Relaxed crystal structures

MnSiO3 (Pbcn), relaxed in r2SCAN+U:
{"group": "Pbcn", "cell": {"a": 9.442, "b": 9.154, "c": 5.395}, "sites": [["Mn", "4c", 0, 0.1007, 0.25], ["Mn", "4c", 0, 0.7361, 0.25], ["Si", "8d", 0.2057, 0.4127, 0.0856], ["O", "8d", 0.123, 0.0914, 0.587], ["O", "8d", 0.1271, 0.2579, 0.0656], ["O", "8d", 0.1503, 0.4969, 0.8309]]}

Mn3(BO3)2 (R3c), relaxed in r2SCAN+U:
{"group": "R3c", "cell": {"a": 8.412, "c": 12.274}, "sites": [["Mn", "18b", 0.316, 0.0089, 0.125], ["B", "6a", 0, 0, -0.0001], ["B", "6a", 0, 0, 0.2473], ["O", "18b", 0.1878, 0.0739, 0.0007], ["O", "18b", 0.1882, 0.0793, 0.2474]]}

Mn3(BO3)2 (Cc), relaxed in r2SCAN+U:
{"group": "Cc", "cell": {"a": 9.791, "b": 8.457, "c": 5.958, "beta": 97.4}, "sites": [["Mn", "4a", 0, 0.0499, 0], ["Mn", "4a", 0.135, 0.3867, 0.8186], ["Mn", "4a", 0.3469, 0.1069, 0.5812], ["B", "4a", 0.1139, 0.2622, 0.336], ["B", "4a", 0.3703, 0.2433, 0.0929], ["O", "4a", 0.0481, 0.2773, 0.1156], ["O", "4a", 0.1436, 0.1114, 0.416], ["O", "4a", 0.1478, 0.3921, 0.466], ["O", "4a", 0.3035, 0.2312, 0.8772], ["O", "4a", 0.4036, 0.3907, 0.1849], ["O", "4a", 0.4062, 0.1102, 0.2236]]}

Mn3(BO3)2 (Cc), relaxed in HSE06:
{"group": "Cc", "cell": {"a": 9.92, "b": 8.433, "c": 5.946, "beta": 97.61}, "sites": [["Mn", "4a", 0, 0.0483, 0], ["Mn", "4a", 0.1268, 0.3851, 0.8243], ["Mn", "4a", 0.3422, 0.1084, 0.5927], ["B", "4a", 0.1087, 0.2623, 0.3434], ["B", "4a", 0.3658, 0.2436, 0.0986], ["O", "4a", 0.0393, 0.2744, 0.1254], ["O", "4a", 0.1434, 0.1131, 0.4246], ["O", "4a", 0.1408, 0.3938, 0.4711], ["O", "4a", 0.2938, 0.2319, 0.887], ["O", "4a", 0.4054, 0.3904, 0.1865], ["O", "4a", 0.4021, 0.1104, 0.2288]]}

Mn3(BO3)2 (Pnnm), relaxed in HSE06:
{"group": "Pnnm", "cell": {"a": 5.679, "b": 4.65, "c": 8.696}, "sites": [["Mn", "2a", 0, 0, 0], ["Mn", "4f", 0, 0.5, 0.3117], ["B", "4g", 0.257, 0.5399, 0], ["O", "4g", 0.3174, 0.2547, 0], ["O", "8h", 0.2122, 0.6898, 0.1349]]}

MnHfO3 (R-3c), relaxed in r2SCAN+U:
{"group": "R-3c", "cell": {"a": 5.455, "c": 14.182}, "sites": [["Mn", "6a", 0, 0, 0.25], ["Hf", "6b", 0, 0, 0], ["O", "18e", 0.3741, 0, 0.25]]}

MnHfO3 (Pnma), relaxed in r2SCAN+U:
{"group": "Pbnm", "cell": {"a": 5.381, "b": 5.556, "c": 7.867}, "sites": [["Mn", "4c", 0.9952, 0.0415, 0.25], ["Hf", "4b", 0, 0.5, 0], ["O", "4c", 0.1239, 0.4349, 0.25], ["O", "8d", 0.6775, 0.3176, 0.0662]]}

MnHfO3 (Ibca), relaxed in r2SCAN+U:
{"group": "Ibca", "cell": {"a": 9.931, "b": 9.985, "c": 10.018}, "sites": [["Hf", "8b", 0.25, 0.25, 0.25], ["Hf", "8c", 0.4613, 0, 0.25], ["Mn", "8d", 0.25, 0.4663, 0], ["Mn", "8e", 0, 0.25, 0.4688], ["O", "16f", 0.3909, 0.1527, 0.3756], ["O", "16f", 0.386, 0.3876, 0.1679], ["O", "16f", 0.1615, 0.3838, 0.3822]]}
